Relaxed surfaces of CsGd2CuS4 (Cmcm)

Miller indices refer to the conventional cell with roughly a = 4.1 Å, b = 14.1 Å, c = 14.0 Å. A slab's termination, or an adsorbate's site, needn't be the most stable one. Unless it was free, the lattice is the bulk crystal's, which may come from another functional.

A (130) slab (8 Cs, 8 Cu, 16 Gd and 32 S atoms), relaxed in r2SCAN+rVV10:
64
Lattice="9.261 0 0 0 13.8332 0 0 0 28.5329" pbc="T T F"
Cs 5.539 10.373 8.519
Cu 1.818 10.376 8.776
S 2.744 8.315 8.865
S 2.746 12.436 8.866
S 8.836 10.376 8.965
Gd 0.179 7.802 9.619
Gd 0.18 12.949 9.621
S 6.665 6.97 9.859
S 6.665 13.778 9.861
Gd 3.969 0.735 10.103
S 4.35 3.459 10.088
Gd 3.969 6.182 10.1
Cs 7.763 3.457 10.26
S 1.315 1.478 10.377
S 1.315 5.437 10.373
Cu 2.264 3.458 11.143
Cu 8.473 10.375 11.299
Cs 3.002 10.374 11.818
S 6.251 10.375 11.986
S 0.199 8.461 12.168
S 0.198 12.288 12.169
Gd 6.802 7.767 12.484
Gd 6.801 12.982 12.486
S 4.044 0.005 12.747
S 4.043 6.912 12.744
Gd 1.303 0.87 13.023
Gd 1.303 6.046 13.021
S 7.963 1.514 13.375
S 7.963 5.402 13.373
S 1.885 3.458 13.478
Cs 5.193 3.458 13.477
Cu 8.909 3.458 14.211
Cu 5.834 10.375 14.322
Cs 0.288 10.374 15.056
S 3.597 10.375 15.055
S 6.78 8.43 15.158
S 6.78 12.319 15.16
Gd 4.178 7.786 15.509
Gd 4.178 12.962 15.512
S 1.437 6.921 15.786
S 1.438 13.828 15.789
Gd 7.941 0.851 16.049
Gd 7.941 6.066 16.046
S 5.283 1.544 16.365
S 5.283 5.372 16.364
S 8.491 3.458 16.547
Cs 2.48 3.458 16.715
Cu 6.27 3.458 17.234
Cu 3.218 10.374 17.39
S 4.167 8.395 18.156
S 4.166 12.354 18.16
Cs 6.98 10.373 18.273
Gd 1.512 7.651 18.43
S 1.132 10.375 18.445
Gd 1.513 13.098 18.433
S 8.078 0.054 18.674
S 8.078 6.861 18.672
Gd 5.303 0.885 18.914
Gd 5.302 6.032 18.912
S 5.907 3.459 19.568
S 2.738 1.399 19.668
S 2.736 5.519 19.666
Cu 3.664 3.46 19.756
Cs 9.204 3.457 20.013

A (130) slab (8 Cs, 8 Cu, 16 Gd and 32 S atoms), relaxed in r2SCAN+rVV10 with the first 26 atoms held:
64
Lattice="9.261 0 0 0 13.8332 0 0 0 28.0306" pbc="T T F"
Gd 1.569 7.751 11.897
Gd 1.569 12.999 11.897
S 8.09 0 12.194
S 8.09 6.917 12.194
Gd 5.35 0.834 12.491
Gd 5.35 6.083 12.491
S 2.731 1.489 12.891
S 2.731 5.427 12.891
S 5.89 3.458 12.953
Cs 9.205 3.458 13.148
Cu 3.672 3.458 13.696
Cu 0.638 10.375 13.741
Cs 4.366 10.375 14.289
S 1.58 8.406 14.547
S 7.681 10.375 14.484
S 1.58 12.344 14.547
Gd 8.222 7.751 14.947
Gd 8.222 12.999 14.947
S 5.482 0 15.243
S 5.482 6.917 15.243
Gd 2.742 0.834 15.54
Gd 2.742 6.083 15.54
S 0.122 1.489 15.94
S 0.122 5.427 15.94
S 3.282 3.458 16.003
Cs 6.597 3.458 16.198
Cs 0.244 10.375 7.843
S 6.824 8.087 8.242
S 6.824 12.663 8.242
S 3.615 10.375 8.468
Gd 4.287 7.839 9.023
Gd 4.287 12.911 9.023
S 1.467 6.94 9.339
S 1.467 13.81 9.339
Gd 8.01 0.778 9.523
Gd 8.01 6.138 9.523
S 8.419 3.458 9.634
Cs 2.548 3.458 9.721
S 5.332 1.488 9.917
S 5.332 5.429 9.917
Cu 6.312 3.458 10.624
Cu 3.221 10.375 10.733
Cs 7.008 10.375 10.913
S 1.002 10.375 11.447
S 4.238 8.457 11.625
S 4.238 12.293 11.625
Cu 8.231 10.376 16.526
Cu 1.095 3.458 16.774
Cs 1.945 10.375 17.594
S 8.227 8.472 17.755
S 8.226 12.28 17.757
Gd 5.522 7.634 17.944
Gd 5.522 13.117 17.945
S 2.881 0.041 18.21
S 2.881 6.876 18.21
Gd 0.152 0.882 18.47
Gd 0.151 6.034 18.47
S 5.002 10.375 18.57
Cu 7.135 10.376 18.57
S 6.811 1.378 19.14
S 0.706 3.46 19.112
S 6.81 5.538 19.139
Cu 7.718 3.458 19.242
Cs 4.014 3.457 19.463

A (001) slab (2 Cs, 2 Cu, 4 Gd and 8 S atoms), relaxed in r2SCAN+rVV10 with the first 6 atoms held:
16
Lattice="4.0128 0 0 2.0064 7.0382 0 0 0 28.2444" pbc="T T F"
Cs 4.013 1.468 13.138
Cu 2.006 4.657 13.138
S 4.013 5.86 13.138
S 2.006 3.418 15.107
Gd 4.013 5.149 15.762
S 0 0 16.596
S 4.013 3.505 8.196
Gd 2.006 1.987 9.039
S 4.013 0.012 9.706
Gd 4.013 5.165 10.427
S 2.006 3.434 11.208
Gd 2.006 1.881 17.429
S 4.013 3.657 18.1
Cu 4.013 2.026 19.723
S 2.006 1.171 20.112
Cs 2.006 5.468 20.208

A (110) slab (6 Cs, 6 Cu, 12 Gd and 24 S atoms), relaxed in r2SCAN+rVV10:
48
Lattice="7.3186 0 0 0 13.8332 0 0 0 27.3112" pbc="T T F"
S 0.991 10.375 8.131
S 2.715 1.381 8.647
S 2.716 5.535 8.647
Gd 1.209 7.728 8.777
Gd 1.209 13.021 8.777
Cs 4.898 10.374 9.166
Cu 3.321 3.458 9.344
Cs 0.067 3.458 9.713
S 6.303 7.028 9.964
S 6.303 13.721 9.964
Cu 1.217 10.374 10.483
S 2.458 8.461 10.922
S 2.458 12.288 10.922
Gd 3.87 0.834 11.057
Gd 3.871 6.082 11.056
S 4.463 3.458 11.292
S 6.799 10.374 12.071
Gd 0.144 7.759 12.402
Gd 0.144 12.99 12.403
S 1.623 1.505 12.535
S 1.623 5.41 12.534
Cu 2.782 3.457 12.982
Cs 3.746 10.374 13.411
S 5.118 -0.001 13.656
S 5.118 6.916 13.655
Cs 6.491 3.458 13.901
Cu 0.137 10.374 14.329
S 1.295 8.422 14.776
S 1.295 12.327 14.777
Gd 2.774 0.842 14.909
Gd 2.774 6.073 14.908
S 3.438 3.458 15.24
S 5.774 10.374 16.019
Gd 6.366 7.75 16.254
Gd 6.366 12.999 16.255
S 0.46 1.545 16.39
S 0.46 5.371 16.389
Cu 1.701 3.458 16.828
S 3.934 0.111 17.347
S 3.934 6.804 17.347
Cs 2.851 10.374 17.599
Cu 6.916 10.374 17.967
Cs 5.338 3.458 18.145
Gd 1.709 0.811 18.534
Gd 1.709 6.105 18.534
S 0.203 8.297 18.664
S 0.203 12.452 18.664
S 1.928 3.458 19.18

A (131) slab (8 Cs, 8 Cu, 16 Gd and 32 S atoms), relaxed in r2SCAN+rVV10 with the first 23 atoms held:
64
Lattice="9.261 0 0 2.6081 14.1654 0 0 0 28.5268" pbc="T T F"
Gd 1.305 4.563 12.001
Cs 5.161 1.859 12.078
S 7.947 3.837 12.25
S 9.404 10.891 12.378
Cu 8.888 1.741 12.613
Gd 6.785 11.445 12.91
S 4.045 12.196 13.379
Gd 10.566 12.946 13.849
Cu 5.855 8.485 14.146
S 7.947 13.5 14.381
S 6.796 6.389 14.509
Cs 9.582 8.367 14.681
Gd 4.177 5.663 14.758
S 8.498 1.244 14.865
S 1.437 4.785 14.869
S 3.636 8.325 14.872
Gd 7.958 3.907 14.979
Cs 2.552 1.202 15.056
S 5.339 3.18 15.228
S 6.796 10.235 15.356
Cu 6.28 1.084 15.591
Gd 4.177 10.789 15.888
S 10.698 11.539 16.358
S 2.715 7.744 8.332
Cs 5.515 9.773 8.436
S 4.441 2.877 8.734
Cu 11.037 9.748 8.695
Cs 7.775 2.683 8.862
S 8.797 9.696 8.894
Gd 9.444 7.038 8.983
S 6.701 6.192 9.063
Gd 4.002 5.406 9.155
S 2.71 11.728 9.212
S 1.297 4.594 9.292
Cu 2.561 2.743 9.843
Gd 9.39 12.069 10.053
S 6.639 12.77 10.528
Gd 3.983 13.412 10.928
Cu 8.443 9.163 11.16
S 7.981 0 11.369
S 9.456 7.102 11.617
S 1.806 1.829 11.731
Cs 2.988 9.051 11.691
Gd 6.805 6.34 11.788
S 4.029 5.485 11.933
S 6.239 8.999 11.865
Gd 7.946 12.303 16.858
Cu 3.183 7.757 17.083
S 4.183 5.719 17.487
S 5.274 12.908 17.462
Gd 1.535 4.95 17.612
S 8.106 4.134 17.715
Gd 5.35 3.289 17.83
S 5.927 0.621 17.871
Cs 7.029 7.593 17.873
Cu 3.712 0.651 18.081
S 10.39 7.582 18.131
S 4.201 9.457 18.246
S 2.762 2.635 18.444
Cs 9.169 0.634 18.546
Gd 10.783 10.221 18.8
S 8.058 10.854 19.164
Gd 5.283 11.343 19.581
S 2.886 11.792 20.462
